Relaxed structures: P63/mmc Na3P(10-11) on R-3m MgCN2(01-12)

2 cells of Na3P(10-11) on 6 of MgCN2(01-12), with [1-210] along [01-1-1]; the film is strained by +3.4% and +0.2% in the plane and −0.9% along its normal. The learned potential PET-MAD placed the film on the substrate, for up to three pairs of terminations. DFT then relaxed up to 6 Å on each side of the interface, with the rest of the substrate held and the rest of the film rigid, and the same atoms of each slab alone.

The strained slab of P63/mmc Na3P(10-11) alone (72 Na and 24 P atoms), relaxed in r2SCAN+rVV10:
96
Lattice="0 5.0642 0 -19.4571 0 0 0 0 34.56" pbc="T T F"
Na -5.336 0.326 6.523
Na -15.061 2.874 6.527
Na -17.8 0.346 6.719
Na -8.09 2.868 6.711
Na -11.098 0.313 6.899
Na -1.387 2.854 6.889
P -2.855 0.313 7.731
P -12.579 2.848 7.735
P -7.996 0.334 8.006
P -17.723 2.875 8.008
Na -13.386 0.317 8.778
Na -3.662 2.845 8.776
Na -0.385 0.292 8.923
Na -10.115 2.824 8.937
Na -5.458 0.314 9.522
Na -15.192 2.841 9.52
Na -17.046 0.3 9.981
Na -7.318 2.84 9.958
Na -9.263 0.304 10.63
Na -19.018 2.832 10.611
Na -2.798 0.322 10.714
Na -12.531 2.853 10.718
P -14.539 0.311 11.383
P -4.815 2.841 11.379
P -0.166 0.308 11.887
P -9.895 2.84 11.887
Na -11.877 0.319 12.554
Na -5.371 0.307 12.576
Na -15.1 2.839 12.576
Na -2.148 2.851 12.554
Na -17.046 0.317 13.179
Na -7.317 2.849 13.179
Na -9.198 0.303 13.825
Na -18.927 2.835 13.825
Na -1.426 0.309 14.423
Na -11.155 2.841 14.423
Na -14.37 0.3 14.45
Na -4.641 2.832 14.45
P -6.618 0.307 15.119
P -16.347 2.84 15.119
P -11.752 0.308 15.669
P -2.024 2.84 15.669
Na -4.005 0.319 16.335
Na -13.734 2.851 16.335
Na -16.957 0.307 16.358
Na -7.228 2.839 16.358
Na -9.175 0.317 16.96
Na -18.903 2.849 16.96
Na -1.327 0.303 17.606
Na -11.055 2.835 17.606
Na -13.012 0.309 18.205
Na -6.499 0.3 18.231
Na -16.227 2.832 18.231
Na -3.283 2.841 18.205
P -18.204 0.307 18.9
P -8.475 2.84 18.9
P -3.881 0.308 19.45
P -13.609 2.84 19.45
Na -15.591 0.319 20.117
Na -9.086 0.307 20.139
Na -18.814 2.839 20.139
Na -5.863 2.851 20.117
Na -1.303 0.317 20.741
Na -11.032 2.849 20.741
Na -12.913 0.303 21.387
Na -3.184 2.835 21.387
Na -18.084 0.3 22.013
Na -5.14 0.309 21.986
Na -14.869 2.841 21.986
Na -8.356 2.832 22.013
P -10.332 0.307 22.681
P -0.604 2.84 22.681
P -15.414 0.309 23.189
P -5.685 2.841 23.189
Na -7.704 0.3 23.858
Na -17.433 2.832 23.858
Na -1.21 0.306 23.954
Na -10.939 2.838 23.954
Na -12.908 0.307 24.599
Na -3.179 2.839 24.599
Na -5.035 0.31 25.044
Na -14.763 2.842 25.044
Na -10.116 0.305 25.643
Na -0.388 2.837 25.643
Na -16.569 0.306 25.794
Na -6.84 2.838 25.794
P -2.501 0.312 26.57
P -12.229 2.844 26.57
P -7.647 0.309 26.839
P -17.375 2.841 26.839
Na -18.86 0.311 27.688
Na -9.131 2.843 27.688
Na -12.151 0.314 27.863
Na -2.423 2.846 27.863
Na -5.167 0.308 28.036
Na -14.896 2.84 28.036

The interface (42 C, 42 Mg, 84 N, 72 Na and 24 P atoms), relaxed in r2SCAN+rVV10:
264
Lattice="0 5.0642 0 -19.4571 0 0 0 0 53.76" pbc="T T F"
N -17.837 2.479 6.58
N -14.594 2.479 6.58
N -11.352 2.479 6.58
N -8.109 2.479 6.58
N -4.866 2.479 6.58
N -1.623 2.479 6.58
C -17.836 1.314 6.906
C -14.593 1.314 6.906
C -11.35 1.314 6.906
C -8.107 1.314 6.906
C -4.864 1.314 6.906
C -1.621 1.314 6.906
Mg -16.216 3.781 7.019
Mg -12.973 3.781 7.019
Mg -9.73 3.781 7.019
Mg -6.487 3.781 7.019
Mg -3.244 3.781 7.019
Mg -0.001 3.781 7.019
N -17.836 0.133 7.273
N -14.593 0.133 7.273
N -11.351 0.133 7.273
N -8.108 0.133 7.273
N -4.865 0.133 7.273
N -1.622 0.133 7.273
N -16.215 3.556 9.152
N -12.973 3.556 9.152
N -9.73 3.556 9.152
N -6.487 3.556 9.152
N -3.244 3.556 9.152
N -0.001 3.556 9.152
Mg -17.837 4.945 9.514
Mg -14.594 4.945 9.514
Mg -11.351 4.945 9.514
Mg -8.108 4.945 9.514
Mg -4.866 4.945 9.514
Mg -1.623 4.945 9.514
C -16.215 2.411 9.565
C -12.973 2.411 9.565
C -9.73 2.411 9.565
C -6.487 2.411 9.565
C -3.244 2.411 9.565
C -0.001 2.411 9.565
N -16.215 1.263 9.977
N -12.972 1.263 9.977
N -9.729 1.263 9.977
N -6.486 1.263 9.977
N -3.244 1.263 9.977
N -0.001 1.263 9.977
N -17.836 4.582 11.697
N -14.593 4.582 11.697
N -11.35 4.582 11.697
N -8.107 4.582 11.697
N -4.864 4.582 11.697
N -1.621 4.582 11.697
Mg -16.214 0.911 12.149
Mg -12.971 0.911 12.149
Mg -9.729 0.911 12.149
Mg -6.486 0.911 12.149
Mg -3.243 0.911 12.149
Mg 0 0.911 12.149
C -17.836 3.443 12.149
C -14.593 3.443 12.149
C -11.35 3.443 12.149
C -8.107 3.443 12.149
C -4.864 3.443 12.149
C -1.621 3.443 12.149
N -17.836 2.304 12.603
N -14.593 2.304 12.603
N -11.35 2.304 12.603
N -8.107 2.304 12.603
N -4.864 2.304 12.603
N -1.621 2.304 12.603
N -16.214 0.556 14.306
N -12.971 0.556 14.306
N -9.729 0.556 14.306
N -6.486 0.556 14.306
N -3.243 0.556 14.306
N 0 0.556 14.306
Mg -17.836 1.949 14.759
Mg -14.593 1.949 14.759
Mg -11.35 1.949 14.759
Mg -8.107 1.949 14.759
Mg -4.864 1.949 14.759
Mg -1.621 1.949 14.759
C -16.214 4.481 14.759
C -12.971 4.481 14.759
C -9.729 4.481 14.759
C -6.486 4.481 14.759
C -3.243 4.481 14.759
C 0 4.481 14.759
N -16.214 3.343 15.212
N -12.971 3.343 15.212
N -9.729 3.343 15.212
N -6.486 3.343 15.212
N -3.243 3.343 15.212
N 0 3.343 15.212
N -17.836 1.594 16.915
N -14.593 1.594 16.915
N -11.35 1.594 16.915
N -8.107 1.594 16.915
N -4.864 1.594 16.915
N -1.621 1.594 16.915
C -17.836 0.456 17.368
C -14.593 0.456 17.368
C -11.35 0.456 17.368
C -8.107 0.456 17.368
C -4.864 0.456 17.368
C -1.621 0.456 17.368
Mg -16.214 2.988 17.368
Mg -12.971 2.988 17.368
Mg -9.729 2.988 17.368
Mg -6.486 2.988 17.368
Mg -3.243 2.988 17.368
Mg 0 2.988 17.368
N -17.836 4.381 17.822
N -14.593 4.381 17.822
N -11.35 4.381 17.822
N -8.107 4.381 17.822
N -4.864 4.381 17.822
N -1.621 4.381 17.822
N -19.446 2.584 19.546
N -16.193 2.649 19.547
N -3.25 2.603 19.526
N -6.508 2.641 19.551
N -12.962 2.717 19.551
N -9.739 2.707 19.555
C -3.252 1.454 19.941
C -12.975 1.562 19.94
C -19.446 1.444 19.992
C -16.223 1.503 19.97
C -6.483 1.494 19.965
C -9.72 1.551 19.979
Mg -17.829 3.992 20.006
Mg -4.886 3.989 19.97
Mg -1.612 3.982 19.974
Mg -14.577 4.072 19.969
Mg -11.302 4.112 20.006
Mg -8.161 4.065 20.026
N -12.993 0.407 20.337
N -19.447 0.305 20.437
N -6.455 0.345 20.384
N -3.252 0.305 20.358
N -16.252 0.358 20.397
N -9.699 0.408 20.385
N -1.646 3.637 22.165
N -4.878 3.652 22.234
N -14.563 3.852 22.213
N -11.366 3.905 22.221
N -17.79 3.646 22.263
N -8.121 3.809 22.285
Mg -12.963 0.216 22.449
Mg -3.252 5.054 22.437
Mg -16.199 0.112 22.515
Mg -6.499 0.089 22.469
C -1.647 2.467 22.54
C -14.589 2.667 22.549
C -11.387 2.714 22.514
C -4.847 2.491 22.644
C -8.057 2.62 22.609
Mg -0.004 4.999 22.587
C -17.83 2.487 22.683
N -1.647 1.305 22.907
N -14.619 1.51 22.917
N -11.398 1.553 22.872
N -4.819 1.33 23.027
N -8.011 1.476 23.013
Mg -9.745 0.137 23.058
N -17.861 1.332 23.079
Na -11.229 2.41 25.087
Na -1.455 1.391 25.212
Na -7.929 2.894 25.236
Na -14.926 2.628 25.281
Na -5.049 0.87 25.439
Na -17.778 0.635 25.464
P -9.978 5.006 25.806
P -0.325 3.736 26.17
P -15.237 0.189 26.661
P -5.569 3.317 26.749
Na -12.51 0.075 27.346
Na -7.547 0.332 27.374
Na -17.281 3.289 27.469
Na -2.875 3.581 27.536
Na -10.092 2.88 27.704
Na -0.546 0.911 27.838
Na -14.397 2.907 28.521
Na -4.749 0.75 28.625
Na -16.367 0.533 29.268
Na -6.662 3.108 29.313
Na -0.392 3.315 29.444
Na -10.132 0.466 29.535
P -11.869 3.063 29.926
P -2.226 0.589 30.04
P -7.383 0.557 30.517
P -17.112 3.089 30.517
Na -19.093 0.568 31.183
Na -12.588 0.556 31.206
Na -9.365 3.1 31.183
Na -2.859 3.088 31.206
Na -4.806 0.566 31.808
Na -14.534 3.098 31.808
Na -16.415 0.552 32.454
Na -6.686 3.085 32.454
Na -2.13 0.549 33.079
Na -8.643 0.558 33.053
Na -18.371 3.09 33.053
Na -11.858 3.081 33.079
P -13.835 0.557 33.748
P -4.106 3.089 33.748
P -18.969 0.557 34.298
P -9.24 3.089 34.298
Na -11.222 0.568 34.965
Na -4.716 0.556 34.987
Na -14.445 3.088 34.987
Na -1.494 3.1 34.965
Na -16.391 0.566 35.589
Na -6.663 3.098 35.589
Na -8.544 0.552 36.235
Na -18.272 3.085 36.235
Na -0.771 0.558 36.834
Na -10.5 3.09 36.834
Na -13.715 0.549 36.861
Na -3.987 3.081 36.861
P -5.963 0.557 37.529
P -15.692 3.089 37.529
P -11.098 0.557 38.079
P -1.369 3.089 38.079
Na -3.351 0.568 38.746
Na -13.079 3.1 38.746
Na -16.302 0.556 38.768
Na -6.574 3.088 38.768
Na -8.52 0.566 39.37
Na -18.248 3.098 39.37
Na -0.672 0.552 40.017
Na -10.401 3.085 40.017
Na -5.844 0.549 40.642
Na -12.357 0.558 40.615
Na -15.572 3.081 40.642
Na -2.628 3.09 40.615
P -17.549 0.557 41.311
P -7.821 3.089 41.311
P -3.292 0.558 41.816
P -13.02 3.09 41.816
Na -14.802 0.545 42.382
Na -5.073 3.077 42.382
Na -8.52 0.554 42.487
Na -18.248 3.086 42.487
Na -0.779 0.541 43.174
Na -10.508 3.073 43.174
Na -4.862 0.542 44.144
Na -14.59 3.075 44.144
Na -17.387 0.554 44.288
Na -7.658 3.086 44.288
Na -12.354 0.548 44.373
Na -2.626 3.08 44.373
P -9.629 0.585 45.063
P -19.357 3.117 45.063
P -14.911 0.546 45.756
P -5.182 3.078 45.756
Na -7.174 0.572 46.387
Na -0.265 0.588 46.362
Na -16.902 3.104 46.387
Na -9.994 3.12 46.362
Na -4.154 0.538 46.996
Na -13.882 3.07 46.996

The strained slab of P63/mmc Na3P(10-11) alone (72 Na and 24 P atoms), relaxed in r2SCAN+rVV10:
96
Lattice="0 5.0642 0 -19.4571 0 0 0 0 35.84" pbc="T T F"
Na -1.326 0.567 6.831
Na -11.057 2.866 6.843
Na -5.238 0.426 7.467
Na -17.781 0.451 7.477
Na -14.969 3.048 7.47
Na -8.05 3.022 7.479
P -10.029 0.386 8.093
P -0.302 3.065 8.086
P -15.318 0.51 8.777
P -5.586 2.962 8.779
Na -12.596 0.415 9.439
Na -2.86 3.032 9.44
Na -7.555 0.458 9.559
Na -17.292 2.989 9.558
Na -0.646 0.499 9.689
Na -10.379 2.95 9.698
Na -4.705 0.484 10.649
Na -14.434 2.963 10.659
Na -16.414 0.46 11.361
Na -6.69 2.999 11.365
Na -10.158 0.44 11.465
Na -0.423 3.019 11.463
P -2.205 0.466 12.029
P -11.937 2.989 12.03
P -7.403 0.461 12.529
P -17.132 2.993 12.529
Na -19.114 0.471 13.196
Na -12.608 0.459 13.218
Na -9.385 3.003 13.196
Na -2.88 2.991 13.218
Na -4.826 0.47 13.82
Na -14.554 3.002 13.82
Na -16.435 0.456 14.466
Na -6.707 2.988 14.466
Na -8.663 0.461 15.065
Na -2.15 0.453 15.092
Na -18.391 2.994 15.065
Na -11.878 2.985 15.092
P -13.855 0.46 15.761
P -4.126 2.992 15.761
P -18.989 0.461 16.31
P -9.261 2.993 16.31
Na -11.242 0.471 16.977
Na -4.737 0.459 17
Na -14.465 2.991 17
Na -1.514 3.003 16.977
Na -16.412 0.47 17.602
Na -6.683 3.002 17.602
Na -8.564 0.456 18.248
Na -18.293 2.988 18.248
Na -0.791 0.461 18.846
Na -10.52 2.994 18.846
Na -13.736 0.453 18.873
Na -4.007 2.985 18.873
P -5.984 0.46 19.542
P -15.712 2.992 19.542
P -11.118 0.461 20.091
P -1.389 2.993 20.091
Na -16.323 0.459 20.781
Na -3.371 0.471 20.758
Na -13.1 3.003 20.758
Na -6.594 2.991 20.781
Na -8.54 0.47 21.383
Na -18.269 3.002 21.383
Na -0.693 0.456 22.029
Na -10.421 2.988 22.029
Na -12.377 0.461 22.628
Na -2.649 2.994 22.628
Na -5.864 0.453 22.654
Na -15.593 2.985 22.654
P -17.569 0.46 23.323
P -7.841 2.992 23.323
P -3.312 0.462 23.829
P -13.04 2.994 23.829
Na -14.822 0.448 24.394
Na -5.094 2.98 24.394
Na -8.54 0.458 24.5
Na -18.268 2.99 24.5
Na -0.799 0.444 25.186
Na -10.528 2.976 25.186
Na -4.882 0.446 26.156
Na -14.611 2.978 26.156
Na -17.407 0.457 26.3
Na -7.679 2.989 26.3
Na -12.375 0.451 26.385
Na -2.646 2.983 26.385
P -9.649 0.488 27.076
P -19.377 3.02 27.076
P -14.931 0.45 27.768
P -5.202 2.982 27.768
Na -7.194 0.475 28.399
Na -0.285 0.492 28.374
Na -16.923 3.007 28.399
Na -10.014 3.024 28.374
Na -4.174 0.441 29.009
Na -13.903 2.973 29.009
